Relaxed crystal structures

C6O2Cl4 (P21/c), relaxed in r2SCAN+D4:
{"group": "P2_1/c", "cell": {"a": 8.529, "b": 5.643, "c": 8.667, "beta": 106.06}, "sites": [["C", "4e", 0.003, 0.2132, 0.0932], ["C", "4e", 0.1532, 0.5984, 0.4937], ["C", "4e", 0.1561, 0.0959, 0.0847], ["O", "4e", 0.0052, 0.1018, 0.6647], ["Cl", "4e", 0.3245, 0.7291, 0.4715], ["Cl", "4e", 0.3315, 0.2247, 0.1938]]}

C3O3N3Cl3 (C2/c), relaxed in r2SCAN+D4:
{"group": "C2/c", "cell": {"a": 14.524, "b": 8.284, "c": 6.712, "beta": 109.86}, "sites": [["N", "4e", 0, 0.4535, 0.25], ["Cl", "4e", 0, 0.6576, 0.25], ["C", "4e", 0, 0.1188, 0.25], ["O", "4e", 0, -0.0262, 0.25], ["N", "8f", 0.0813, 0.2113, 0.2574], ["Cl", "8f", 0.181, 0.1095, 0.2509], ["C", "8f", 0.0857, 0.3789, 0.2468], ["O", "8f", 0.1549, 0.4522, 0.2354]]}

C3O3N3Cl3 (P-62m), relaxed in r2SCAN+D4:
{"group": "P-62m", "cell": {"a": 8.369, "c": 3.675}, "sites": [["N", "3f", 0.1607, 0, 0], ["Cl", "3f", 0.3629, 0, 0], ["C", "3f", 0.8271, 0, 0], ["O", "3f", 0.684, 0, 0]]}

C9N3Cl3 (C2), relaxed in r2SCAN+D4:
{"group": "C2", "cell": {"a": 17.448, "b": 9.992, "c": 5.22, "beta": 142.17}, "sites": [["C", "2a", 0, 0.1389, 0], ["Cl", "2a", 0, 0.3082, 0], ["C", "2a", 0, 0.8574, 0], ["C", "2a", 0, 0.7156, 0], ["N", "2a", 0, 0.6002, 0], ["C", "4c", 0.0738, 0.9284, 0.0196], ["Cl", "4c", 0.1619, 0.844, 0.0347], ["C", "4c", 0.074, 0.0688, 0.0186], ["C", "4c", 0.1457, 0.1398, 0.0247], ["N", "4c", 0.202, 0.1976, 0.0203]]}

(CNCl)(CCl4) (Cc), relaxed in r2SCAN+D4:
{"group": "Cc", "cell": {"a": 14.704, "b": 5.666, "c": 9.741, "beta": 90.98}, "sites": [["C", "4a", 0, 0.7616, 0], ["N", "4a", 0.0021, 0.9655, 0.9928], ["Cl", "4a", 0.9984, 0.477, 0.0077], ["C", "4a", 0.2455, 0.3433, 0.1768], ["Cl", "4a", 0.226, 0.6488, 0.1515], ["Cl", "4a", 0.1542, 0.2172, 0.2683], ["Cl", "4a", 0.2533, 0.2033, 0.0146], ["Cl", "4a", 0.3476, 0.3033, 0.2728]]}

(CNCl)(CCl4) (P21/m), relaxed in r2SCAN+D4:
{"group": "P2_1/m", "cell": {"a": 8.197, "b": 6.728, "c": 7.362, "beta": 115.37}, "sites": [["N", "2e", 0.1329, 0.25, 0.0603], ["C", "2e", 0.2935, 0.25, 0.0833], ["C", "2e", 0.0738, 0.25, 0.2124], ["Cl", "2e", 0.4857, 0.25, 0.3068], ["Cl", "2e", 0.3371, 0.25, 0.876], ["Cl", "2e", 0.8318, 0.25, 0.0972], ["Cl", "4f", 0.1458, 0.0321, 0.3681]]}

(CNCl)(CCl4) (R3m), relaxed in r2SCAN+D4:
{"group": "R3m", "cell": {"a": 12.952, "c": 12.827}, "sites": [["C", "9b", 0.9431, 0.0569, 0], ["N", "9b", 0.0611, 0.9389, -0.0001], ["Cl", "9b", 0.8668, 0.1332, -0.0007], ["C", "9b", 0.5022, 0.4978, 0.9355], ["Cl", "9b", 0.5245, 0.4755, 0.0683], ["Cl", "9b", 0.566, 0.434, 0.8543], ["Cl", "18c", 0.5702, 0.6525, 0.9102]]}
